Relaxed structures from a DFT study of an O vacancy in a stack of orthorhombic Hf0.5Zr0.5O2 between W(001) electrodes

They can include metastable forms and reference structures, such as a clean host or a free molecule. Learned potentials proposed many of the starting structures, and made any amorphous part.

A periodic cell (Hf30O119W78Zr30), relaxed in r2SCAN:
257
Lattice="11.3919 0 0 0.3881 11.6729 0 0.2704 -0.4301 26.0584" pbc="T T T"
W 10.203 6.947 0.048
W 0.664 9.649 0
W 10.868 2.408 0.093
W 3.959 3.318 0.104
W 8.291 4.234 0.07
W 9.47 11.456 0.077
W 8.681 2.018 1.45
W 10.549 4.713 1.447
W 11.269 0.199 1.473
W 1.711 2.914 1.476
W 6.147 3.803 1.475
W 3.596 5.558 1.522
W 7.988 6.518 1.473
W 0.995 7.416 1.479
W 5.432 8.326 1.534
W 9.808 9.176 1.457
W 2.807 10.048 1.463
W 7.242 10.97 1.458
W 4.24 1.12 1.567
W 2.077 0.655 3.115
W 6.486 1.558 3.085
W 10.902 2.47 3.105
W 3.921 3.361 3.144
W 8.342 4.266 3.12
W 1.342 5.142 3.073
W 5.793 6.061 3.092
W 10.176 6.959 3.118
W 3.21 7.829 3.091
W 7.617 8.749 3.126
W 0.632 9.629 3.13
W 5.026 10.526 3.09
W 9.457 11.424 3.115
W 11.286 0.211 4.626
W 4.287 1.107 4.638
W 8.703 2.021 4.607
W 1.728 2.906 4.618
W 6.138 3.812 4.621
W 10.517 4.724 4.628
W 3.556 5.603 4.647
W 0.989 7.394 4.637
W 2.841 10.082 4.627
W 7.244 10.992 4.593
W 7.988 6.528 4.669
W 5.421 8.284 4.689
W 9.829 9.19 4.667
W 6.529 1.621 6.247
W 10.898 2.487 6.207
W 1.295 5.094 6.207
W 5.775 6.008 6.206
W 3.185 7.844 6.23
W 5.038 10.515 6.234
W 9.45 11.411 6.227
W 2.089 0.643 6.286
W 3.927 3.392 6.267
W 8.322 4.272 6.273
W 10.174 6.968 6.32
W 7.635 8.812 6.314
W 0.67 9.651 6.288
W 4.342 1.236 7.637
W 7.213 11.102 7.583
W 11.176 0.217 7.699
W 8.883 2.041 7.713
W 1.699 2.903 7.659
W 1.041 7.327 7.676
W 2.935 10.054 7.72
W 6.163 3.871 7.768
W 10.413 4.733 7.769
W 3.452 5.578 7.83
W 5.408 7.908 7.839
W 7.896 6.714 7.851
W 10.023 9.283 7.881
O 9.911 1.009 9.3
O 1.952 6.15 9.263
O 4.403 6.9 9.293
O 7.142 11.466 9.537
O 4.352 1.233 9.631
O 0.894 2.413 9.604
Hf 2.35 0.759 9.725
O 11.049 4.689 9.68
O 3.22 10.38 9.687
O 9.68 9.814 9.847
Hf 6.3 1.802 10.024
Hf 7.68 9.545 10.047
Hf 5.461 5.29 10.233
Hf 10.185 2.844 10.303
Hf 1.747 4.24 10.299
Hf 4.228 8.781 10.407
Hf 8.775 6.293 10.494
Hf 0.939 7.455 10.525
Hf 11.076 11.16 10.522
O 8.011 2.068 11.342
O 3.615 4.633 11.263
O 6.014 9.161 11.3
O 11.817 9.241 11.346
O 1.183 -0.073 11.385
O 2.583 2.179 11.435
O 10.564 6.882 11.384
O 5.875 3.609 11.549
O 9.271 4.415 11.465
O 7.143 5.803 11.615
O 2.625 8.088 11.576
O 8.354 8.097 11.642
O 4.87 6.927 11.673
O 10.432 1.313 11.783
O 1.41 5.839 11.842
O 7.722 10.838 11.835
O 0.376 3.512 11.9
O 5.311 1.207 12.067
O 3.946 10.31 12.119
O 10.226 10.683 12.415
Zr 4.164 2.847 12.593
Zr 7.649 3.831 12.642
Zr 0.939 1.647 12.698
Zr 6.511 7.575 12.745
Zr 10.132 8.686 12.716
Zr 2.067 9.942 12.698
Zr 5.816 10.961 12.71
Zr 8.524 0.535 12.774
Zr 10.979 5.195 12.79
Zr 3.277 6.263 12.761
O 3.5 4.546 13.911
O 10.372 6.919 13.931
O 1.043 -0.097 13.952
O 2.63 2.056 13.983
O 7.964 2.268 13.979
O 9.471 4.398 13.998
O 0.541 9.018 13.973
O 5.927 9.229 13.983
O 5.014 6.739 14.118
O 7.063 -0.199 14.153
O 5.325 2.906 14.435
O 7.015 4.945 14.364
O 2.557 7.26 14.447
O 7.745 7.543 14.428
O 11.554 2.577 14.479
O 0.809 5.212 14.498
O 4.621 0.197 14.581
O 9.74 0.574 14.589
O 9.472 9.51 14.566
O 3.147 9.845 14.608
Hf 8.726 5.959 15.244
Hf 11.189 10.642 15.209
Hf 2.736 0.185 15.294
Hf 6.287 1.337 15.313
Hf 9.665 2.54 15.283
Hf 1.877 3.599 15.27
Hf 5.159 4.882 15.286
Hf 0.653 7.24 15.271
Hf 4.251 8.316 15.333
Hf 7.573 9.582 15.306
O 10.286 6.686 16.428
O 2.455 1.875 16.53
O 9.346 4.23 16.531
O 3.386 4.363 16.495
O 5.795 9.039 16.544
O 1.287 11.378 16.529
O 7.847 2.052 16.553
O 4.88 6.546 16.641
O 11.812 8.89 16.598
O 7.303 11.209 16.599
O 10.038 10.66 16.943
O 0.705 3.634 16.999
O 5.836 3.93 17.024
O 7.583 5.978 17.001
O 1.338 6.293 17.029
O 8.225 8.587 17.016
O 5.16 1.327 17.061
O 10.296 1.646 17.054
O 3.115 8.324 17.07
O 3.722 10.954 17.093
Zr 10.988 5.158 17.734
Zr 8.616 0.49 17.806
Zr 0.788 1.568 17.835
Zr 7.691 3.941 17.846
Zr 10.067 8.682 17.812
Zr 5.61 10.986 17.846
Zr 4.096 2.859 17.87
Zr 3.178 6.33 17.884
Zr 6.523 7.516 17.861
Zr 2.022 9.864 17.889
O 10.414 6.948 18.933
O 7.035 -0.161 19.094
O 1.16 -0.059 19.111
O 2.554 2.188 19.093
O 9.512 4.448 19.101
O 3.55 4.653 19.074
O 5.943 9.33 19.114
O 7.978 2.304 19.165
O 5.067 6.87 19.267
O 0.546 9.15 19.349
O 9.441 9.785 19.414
O 9.785 0.59 19.502
O 0.856 5.247 19.503
O 7.844 7.658 19.546
O 4.643 0.327 19.6
O 11.501 2.607 19.56
O 7.043 4.988 19.591
O 3.333 9.834 19.611
O 5.286 2.908 19.659
O 2.634 7.299 19.651
Hf 0.66 7.199 20.215
Hf 7.596 9.672 20.247
Hf 8.834 6.068 20.305
Hf 2.812 0.056 20.442
Hf 6.434 1.341 20.419
Hf 9.641 2.547 20.404
Hf 1.775 3.633 20.351
Hf 5.138 5.012 20.359
Hf 4.345 8.365 20.617
Hf 11.107 10.743 20.574
O 10.404 6.693 21.414
O 2.525 1.827 21.639
O 3.278 4.437 21.627
O 7.534 11.193 21.591
O 9.447 4.321 21.714
O 6.177 8.923 21.715
O 1.454 11.214 21.685
O 7.931 2.206 21.775
O 10.288 1.044 21.877
O 4.844 6.521 21.886
O 10.375 9.573 21.933
O 0.562 3.433 22.029
O 5.789 3.905 22.006
O 7.66 6.252 21.997
O 1.317 6.431 21.978
O 5.25 1.202 22.106
O 4.1 10.79 22.096
O 3.102 8.291 22.274
Zr 4.151 2.799 22.547
Zr 7.599 4.306 22.733
Zr 0.776 1.349 22.757
Zr 11.177 5.325 22.783
Zr 3.054 6.312 23.041
Zr 6.02 10.977 22.981
Zr 6.416 7.425 23.344
Zr 8.88 1.237 23.517
Zr 2.848 9.887 23.63
O 6.946 0.659 24.038
O 1.518 5.069 24.008
O 8.043 8.471 23.989
Zr 10.192 8.949 23.96
O 0.919 9.246 24.033
O 1.937 0.306 24.104
O 6.599 5.447 24.144
O 10.375 6.645 24.109
O 5.208 9.392 24.127
O 9.77 11.023 24.121
O 10.858 1.896 24.22
O 8.503 3.268 24.221
O 3.851 3.341 24.34
W 6.461 0.811 25.932
W 1.768 5.051 25.923
W 5.16 10.227 25.94
W 2.451 0.1 26.039
W 5.993 5.852 25.97
W 3.636 7.152 25.989
W 7.828 8.282 26.053

A periodic cell (Hf30O119W78Zr30), relaxed in r2SCAN:
257
Lattice="11.3919 0 0 0.3881 11.6729 0 0.2704 -0.4301 26.0584" pbc="T T T"
W 10.198 6.929 0.037
W 10.866 2.397 0.087
W 3.966 3.297 0.098
W 8.288 4.21 0.066
W 9.472 11.435 0.061
W 8.679 1.997 1.44
W 10.549 4.69 1.432
W 9.806 9.156 1.446
W 2.801 10.031 1.438
W 7.241 10.951 1.436
W 11.267 0.183 1.466
W 1.708 2.892 1.472
W 6.144 3.783 1.471
W 3.594 5.536 1.515
W 7.984 6.49 1.459
W 0.991 7.392 1.466
W 5.428 8.305 1.51
W 4.231 1.098 1.551
W 2.074 0.636 3.109
W 6.483 1.539 3.071
W 10.899 2.446 3.104
W 3.915 3.335 3.142
W 8.341 4.241 3.121
W 1.34 5.113 3.065
W 5.786 6.034 3.085
W 10.177 6.932 3.102
W 3.203 7.801 3.066
W 7.615 8.719 3.092
W 0.633 9.609 3.106
W 5.019 10.499 3.064
W 9.457 11.401 3.093
W 7.242 10.969 4.55
W 11.281 0.195 4.619
W 4.281 1.083 4.618
W 8.695 1.999 4.6
W 1.725 2.881 4.621
W 6.133 3.792 4.619
W 10.52 4.696 4.606
W 3.55 5.572 4.645
W 7.982 6.5 4.648
W 0.99 7.367 4.623
W 5.403 8.256 4.647
W 9.834 9.165 4.647
W 2.832 10.06 4.602
W 6.522 1.588 6.224
W 10.884 2.461 6.228
W 1.302 5.068 6.208
W 5.767 5.981 6.208
W 3.176 7.805 6.204
W 7.627 8.777 6.24
W 0.683 9.635 6.245
W 5.019 10.469 6.192
W 9.453 11.389 6.192
W 2.085 0.618 6.285
W 3.934 3.355 6.278
W 8.316 4.26 6.294
W 10.17 6.925 6.286
W 7.209 11.023 7.482
W 4.355 1.135 7.605
W 11.138 0.161 7.688
W 8.829 1.983 7.718
W 1.716 2.876 7.665
W 6.145 3.905 7.75
W 10.467 4.715 7.688
W 1.015 7.334 7.682
W 2.941 9.991 7.708
W 3.463 5.564 7.843
W 7.896 6.789 7.836
W 5.369 7.927 7.808
W 10.123 9.162 7.898
O 9.86 0.964 9.322
O 1.918 6.181 9.267
O 4.414 6.872 9.294
O 7.067 11.019 9.401
O 4.417 1.061 9.606
O 0.9 2.445 9.622
Hf 2.369 0.739 9.738
O 10.963 4.777 9.726
O 3.194 10.36 9.67
O 9.653 9.726 9.802
Hf 7.716 9.141 9.964
Hf 9.039 5.82 10.139
Hf 6.378 1.192 10.234
Hf 10.296 2.793 10.269
Hf 1.734 4.308 10.271
Hf 5.583 5.379 10.285
Hf 4.241 8.783 10.39
Hf 0.864 7.475 10.537
Hf 11.02 11.113 10.541
O 3.536 4.667 11.255
O 6.039 9.167 11.267
O 1.131 -0.093 11.373
O 2.617 2.109 11.427
O 7.882 2.137 11.409
O 10.422 6.87 11.357
O 11.772 9.238 11.41
O 9.363 4.236 11.547
O 2.623 8.102 11.547
O 7.393 5.885 11.55
O 7.482 11.362 11.643
O 4.93 6.918 11.669
O 10.412 1.328 11.796
O 5.801 3.937 11.848
O 0.463 3.537 11.902
O 1.358 5.908 11.858
O 8.293 8.421 11.891
O 5.22 1.289 12.064
O 3.942 10.345 12.098
O 9.996 10.675 12.314
Zr 4.127 2.925 12.6
Zr 0.96 1.654 12.688
Zr 7.65 3.894 12.68
Zr 3.284 6.287 12.739
Zr 2.069 9.94 12.715
Zr 8.507 0.64 12.785
Zr 10.966 5.19 12.812
Zr 6.585 7.554 12.752
Zr 10.099 8.682 12.757
Zr 5.771 10.983 12.757
O 3.465 4.587 13.93
O 10.399 6.934 13.944
O 1.058 -0.075 13.95
O 2.62 2.088 13.988
O 7.958 2.309 14.034
O 9.463 4.447 14.046
O 0.549 9.079 14.009
O 5.942 9.238 13.965
O 7.082 -0.224 14.129
O 4.996 6.751 14.113
O 7.017 4.997 14.414
O 2.546 7.301 14.416
O 11.547 2.61 14.463
O 5.296 2.918 14.497
O 0.803 5.232 14.522
O 7.739 7.561 14.506
O 4.63 0.22 14.581
O 9.756 0.593 14.592
O 9.5 9.524 14.625
O 3.176 9.873 14.597
Hf 11.194 10.669 15.247
Hf 2.736 0.208 15.3
Hf 6.302 1.351 15.322
Hf 9.68 2.562 15.307
Hf 1.871 3.628 15.275
Hf 5.15 4.896 15.285
Hf 8.73 5.982 15.293
Hf 0.665 7.266 15.278
Hf 4.264 8.324 15.322
Hf 7.582 9.592 15.31
O 2.465 1.896 16.533
O 3.38 4.392 16.51
O 10.295 6.719 16.451
O 5.796 9.067 16.537
O 1.308 11.398 16.535
O 7.848 2.073 16.577
O 9.354 4.245 16.561
O 4.896 6.568 16.64
O 11.828 8.908 16.622
O 7.312 11.234 16.593
O 0.703 3.645 17.007
O 1.345 6.309 17.037
O 8.222 8.622 17.049
O 10.058 10.68 16.984
O 5.171 1.341 17.066
O 10.307 1.656 17.061
O 5.833 3.966 17.052
O 7.61 5.994 17.065
O 3.122 8.333 17.059
O 3.731 10.97 17.094
Zr 10.994 5.175 17.748
Zr 8.617 0.51 17.819
Zr 0.801 1.58 17.844
Zr 10.076 8.694 17.823
Zr 5.618 10.998 17.842
Zr 4.102 2.876 17.866
Zr 7.689 3.953 17.868
Zr 3.189 6.338 17.882
Zr 6.522 7.54 17.864
Zr 2.034 9.869 17.894
O 10.416 6.96 18.95
O 7.04 -0.158 19.096
O 1.165 -0.053 19.115
O 2.563 2.193 19.095
O 9.522 4.454 19.119
O 3.545 4.659 19.084
O 5.94 9.337 19.112
O 7.985 2.308 19.179
O 5.074 6.868 19.268
O 0.556 9.157 19.354
O 9.448 9.783 19.44
O 9.791 0.598 19.509
O 0.857 5.254 19.515
O 4.651 0.327 19.604
O 11.51 2.61 19.563
O 7.056 4.975 19.637
O 7.835 7.662 19.564
O 3.337 9.837 19.614
O 5.288 2.91 19.66
O 2.639 7.305 19.652
Hf 0.664 7.209 20.226
Hf 7.596 9.674 20.247
Hf 8.835 6.077 20.313
Hf 2.818 0.059 20.444
Hf 6.436 1.344 20.422
Hf 9.651 2.555 20.411
Hf 1.783 3.639 20.351
Hf 5.139 5.009 20.364
Hf 4.347 8.364 20.615
Hf 11.116 10.748 20.57
O 10.408 6.695 21.424
O 2.531 1.828 21.642
O 3.282 4.436 21.636
O 7.543 11.193 21.594
O 9.454 4.321 21.725
O 6.178 8.926 21.716
O 1.461 11.219 21.684
O 7.936 2.206 21.779
O 10.294 1.042 21.88
O 4.85 6.519 21.887
O 10.406 9.565 21.933
O 0.564 3.429 22.026
O 5.787 3.897 22.011
O 7.671 6.255 22.014
O 1.32 6.433 21.984
O 5.253 1.198 22.108
O 4.101 10.789 22.099
O 3.108 8.286 22.273
Zr 4.153 2.793 22.554
Zr 7.6 4.302 22.727
Zr 0.782 1.347 22.757
Zr 11.178 5.317 22.779
Zr 3.056 6.301 23.039
Zr 6.023 10.971 22.979
Zr 6.414 7.416 23.34
Zr 8.883 1.231 23.512
Zr 2.862 9.877 23.631
Zr 10.199 8.935 23.938
O 6.95 0.656 24.034
O 1.516 5.054 24.001
O 8.047 8.465 23.978
O 0.931 9.225 24.03
O 1.935 0.292 24.104
O 6.587 5.432 24.137
O 10.372 6.638 24.106
O 5.2 9.385 24.119
O 9.771 11.011 24.109
O 10.857 1.897 24.215
O 8.497 3.26 24.216
O 3.833 3.344 24.343
W 6.452 0.803 25.92
W 1.767 5.026 25.912
W 5.172 10.212 25.935
W 2.432 0.103 26.041
W 5.994 5.827 25.964
W 3.636 7.127 25.979
W 7.83 8.257 26.033
W 0.922 9.193 26.048

A periodic cell (Hf30O119W78Zr30), relaxed in r2SCAN:
257
Lattice="11.3919 0 0 0.3881 11.6729 0 0.2704 -0.4301 26.0584" pbc="T T T"
W 10.203 6.943 0.04
W 10.87 2.408 0.087
W 3.975 3.312 0.093
W 8.292 4.229 0.064
W 9.472 11.451 0.07
W 8.681 2.016 1.442
W 10.552 4.71 1.434
W 7.242 10.972 1.446
W 11.268 0.198 1.468
W 1.713 2.912 1.468
W 6.148 3.802 1.47
W 3.596 5.557 1.516
W 7.986 6.515 1.461
W 0.994 7.414 1.472
W 5.428 8.326 1.523
W 9.806 9.174 1.451
W 2.804 10.049 1.451
W 4.236 1.116 1.564
W 2.077 0.655 3.11
W 6.486 1.559 3.078
W 10.903 2.464 3.1
W 3.92 3.358 3.139
W 8.342 4.262 3.116
W 1.344 5.136 3.067
W 5.79 6.058 3.087
W 10.176 6.954 3.105
W 3.207 7.825 3.078
W 7.615 8.745 3.105
W 0.633 9.627 3.116
W 5.024 10.523 3.078
W 9.456 11.42 3.103
W 11.282 0.211 4.619
W 4.285 1.106 4.63
W 8.703 2.019 4.604
W 1.73 2.904 4.614
W 6.137 3.815 4.617
W 10.52 4.717 4.604
W 3.556 5.6 4.646
W 0.99 7.39 4.633
W 2.838 10.082 4.614
W 7.244 10.993 4.577
W 7.981 6.525 4.652
W 5.411 8.283 4.669
W 9.83 9.185 4.66
W 6.529 1.614 6.237
W 10.898 2.475 6.214
W 1.3 5.09 6.206
W 5.777 6.007 6.21
W 3.178 7.837 6.218
W 5.036 10.508 6.22
W 9.45 11.409 6.211
W 2.086 0.639 6.28
W 3.934 3.393 6.27
W 8.331 4.274 6.276
W 10.163 6.939 6.29
W 7.631 8.821 6.27
W 0.669 9.65 6.262
W 4.343 1.211 7.621
W 7.22 11.091 7.558
W 11.161 0.189 7.68
W 8.871 2.026 7.718
W 1.708 2.905 7.654
W 10.46 4.716 7.694
W 0.993 7.355 7.685
W 2.935 10.044 7.708
W 6.169 3.856 7.76
W 3.454 5.603 7.823
W 7.869 6.778 7.811
W 5.39 7.948 7.813
W 10.089 9.166 7.913
O 9.923 0.981 9.303
O 1.925 6.187 9.26
O 4.425 6.887 9.287
O 7.179 11.433 9.496
O 4.356 1.188 9.613
O 0.927 2.469 9.621
Hf 2.356 0.742 9.741
O 10.944 4.788 9.729
O 3.221 10.375 9.673
O 9.685 9.765 9.84
Hf 6.299 1.749 10.041
Hf 7.689 9.526 10.13
Hf 5.607 5.354 10.211
Hf 9.029 5.856 10.161
Hf 10.298 2.794 10.278
Hf 1.748 4.32 10.279
Hf 4.218 8.772 10.396
Hf 0.866 7.464 10.541
Hf 11.055 11.135 10.553
O 3.554 4.624 11.268
O 5.983 9.155 11.296
O 1.153 -0.102 11.377
O 7.923 2.032 11.374
O 10.435 6.862 11.363
O 11.799 9.224 11.395
O 2.616 2.069 11.46
O 9.343 4.222 11.536
O 7.36 5.824 11.524
O 5.855 3.708 11.589
O 2.63 8.075 11.552
O 4.943 6.863 11.664
O 10.43 1.319 11.788
O 1.365 5.887 11.848
O 7.642 10.944 11.795
O 0.463 3.526 11.898
O 8.3 8.365 11.886
O 5.294 1.235 12.055
O 3.926 10.323 12.113
O 10.154 10.681 12.39
Zr 4.149 2.861 12.587
Zr 7.64 3.833 12.644
Zr 0.955 1.638 12.703
Zr 3.296 6.26 12.735
Zr 6.587 7.533 12.742
Zr 10.099 8.667 12.748
Zr 2.066 9.925 12.724
Zr 5.789 10.967 12.72
Zr 8.495 0.551 12.783
Zr 10.97 5.17 12.815
O 3.493 4.559 13.915
O 10.396 6.916 13.939
O 1.055 -0.092 13.956
O 2.627 2.074 13.998
O 7.966 2.282 14.001
O 9.462 4.42 14.033
O 0.549 9.046 14.016
O 5.939 9.219 13.969
O 4.995 6.74 14.111
O 7.058 -0.199 14.158
O 7.002 4.983 14.332
O 5.326 2.914 14.435
O 2.55 7.276 14.416
O 11.547 2.594 14.467
O 0.809 5.213 14.511
O 7.729 7.538 14.506
O 4.62 0.21 14.582
O 9.745 0.577 14.596
O 9.481 9.512 14.614
O 3.164 9.855 14.613
Hf 11.186 10.65 15.232
Hf 2.739 0.191 15.302
Hf 6.289 1.346 15.317
Hf 9.668 2.543 15.29
Hf 1.875 3.609 15.274
Hf 5.154 4.89 15.272
Hf 8.728 5.961 15.273
Hf 0.666 7.251 15.274
Hf 4.264 8.312 15.316
Hf 7.567 9.581 15.305
O 10.288 6.695 16.438
O 2.459 1.881 16.538
O 3.386 4.374 16.497
O 5.789 9.054 16.543
O 1.296 11.381 16.536
O 7.846 2.057 16.564
O 9.346 4.228 16.551
O 4.892 6.552 16.636
O 11.819 8.889 16.623
O 7.308 11.216 16.602
O 0.705 3.632 17.006
O 5.837 3.936 17.019
O 7.591 5.973 17.032
O 1.342 6.293 17.035
O 8.216 8.604 17.042
O 10.052 10.665 16.977
O 5.16 1.329 17.064
O 10.3 1.646 17.058
O 3.118 8.321 17.061
O 3.723 10.96 17.105
Zr 10.989 5.16 17.739
Zr 8.613 0.496 17.81
Zr 0.791 1.566 17.839
Zr 10.067 8.683 17.819
Zr 5.615 10.986 17.843
Zr 4.096 2.864 17.865
Zr 7.686 3.938 17.858
Zr 3.186 6.33 17.876
Zr 6.522 7.525 17.857
Zr 2.028 9.858 17.89
O 10.412 6.946 18.941
O 7.038 -0.168 19.097
O 1.152 -0.064 19.118
O 2.562 2.174 19.101
O 9.517 4.443 19.111
O 3.542 4.648 19.076
O 5.934 9.326 19.116
O 7.979 2.298 19.172
O 5.07 6.86 19.262
O 0.552 9.146 19.356
O 9.446 9.772 19.439
O 9.784 0.588 19.508
O 0.854 5.243 19.511
O 4.651 0.322 19.608
O 11.508 2.599 19.566
O 5.291 2.907 19.65
O 7.051 4.975 19.619
O 2.639 7.296 19.65
O 7.835 7.654 19.556
O 3.331 9.833 19.619
Hf 0.663 7.197 20.216
Hf 7.593 9.669 20.246
Hf 1.78 3.63 20.349
Hf 8.836 6.068 20.306
Hf 2.812 0.06 20.438
Hf 6.432 1.338 20.419
Hf 9.645 2.546 20.405
Hf 5.136 5.003 20.358
Hf 4.347 8.359 20.607
Hf 11.117 10.743 20.566
O 10.408 6.694 21.419
O 2.531 1.827 21.646
O 3.282 4.434 21.63
O 7.538 11.19 21.592
O 9.451 4.32 21.721
O 6.174 8.924 21.718
O 1.46 11.216 21.689
O 7.934 2.205 21.777
O 10.292 1.044 21.88
O 4.849 6.516 21.882
O 10.401 9.571 21.939
O 0.567 3.433 22.029
O 5.786 3.897 22.006
O 7.67 6.255 22.009
O 1.321 6.433 21.98
O 5.256 1.205 22.11
O 4.1 10.799 22.101
O 3.111 8.289 22.274
Zr 4.151 2.798 22.56
Zr 7.598 4.303 22.726
Zr 0.78 1.348 22.756
Zr 11.178 5.321 22.779
Zr 3.057 6.303 23.037
Zr 6.02 10.978 22.978
Zr 6.419 7.42 23.335
Zr 8.882 1.237 23.512
Zr 2.86 9.887 23.623
Zr 10.2 8.945 23.938
O 6.951 0.656 24.037
O 1.517 5.065 24.004
O 8.046 8.472 23.981
O 0.93 9.239 24.035
O 1.939 0.303 24.105
O 6.587 5.438 24.138
O 10.378 6.649 24.106
O 5.198 9.398 24.127
O 9.772 11.019 24.117
O 10.857 1.9 24.217
O 8.498 3.266 24.217
O 3.846 3.384 24.344
W 6.449 0.821 25.921
W 1.765 5.046 25.917
W 5.167 10.231 25.939
W 2.446 0.113 26.039
W 5.997 5.847 25.963
W 3.639 7.146 25.985
W 7.823 8.278 26.04
W 0.929 9.214 26.054
